Crystal record: CuHgInTe2S (P1)

This crystal was modelled from CuHgInTe3 (Cm; itself a constructed crystal) by replacing 33.3% of the Te by S in an ordered pattern.

Structure relaxed by r2SCAN in our DFT code. Also run on that structure: the hybrid HSE06 (VASP). Relaxed separately: PBEsol (our DFT code).

Computing times, on virtual CPUs of a shared AMD EPYC server
Method | k-points | One run
r2SCAN (our DFT code) | 4×3×4 | 2.9 min on 1 CPU
PBEsol (our DFT code) | 4×3×4 | 1.8 min on 1 CPU
HSE06 (VASP) | 2×2×2 | not given
HSEsol (VASP) | 2×2×2 | not given
One run is the wall time to compute the 12-atom cell from scratch, at fixed geometry with those k-points, plus any analysis of its bands, orbitals and charges, which differs between methods.

Spin-orbit coupling is left out of the properties listed below, though the crystal holds Hg and Te. The formation energy's elemental references include the S8 molecule.

The crystal is triclinic (P1). Its primitive cell in POSCAR format:
CuHgInTe2S
1.0
-2.6245 -4.312 5.5675
2.6106 -4.3113 -5.5735
7.1726 2.1674 0.0041
Cu In S Te Hg
2 2 2 4 2
Direct
0.9904 0.9824 0.9547
0.5325 0.4896 0.0459
0.3288 0.9807 0.6801
0.8507 0.5065 0.6575
0.9666 0.8694 0.6771
0.7836 0.3864 0.3293
0.4701 0.3816 0.6992
0.6549 0.8515 0.0072
0.1436 0.3466 0.9889
0.2707 0.8822 0.3058
0.146 0.4818 0.314
0.6829 0.0163 0.3319

Cu has 1 S at 2.26 to 2.28 and 3 Te at 2.57 to 2.62 Å.

At 0 K, r2SCAN finds no imaginary vibration at the zone centre. Its r2SCAN energy of mixing from CuHgInTe3 and CuHgInS3 in the Cm structure is +18 meV/atom.

Property | Method and value
Band gap (eV) | r2SCAN gives 0.00, HSE06 gives 0.39, PBEsol gives 0.00
Formation energy (eV/atom) | r2SCAN gives −0.355, PBEsol gives −0.247
Volume per atom (Å³) | r2SCAN gives 28.70, PBEsol gives 27.94
Bulk modulus (GPa) | PBEsol gives 53
Shear modulus (GPa) | PBEsol gives 19
Debye temperature from elasticity (K) | PBEsol gives 187

It has no band gap in r2SCAN.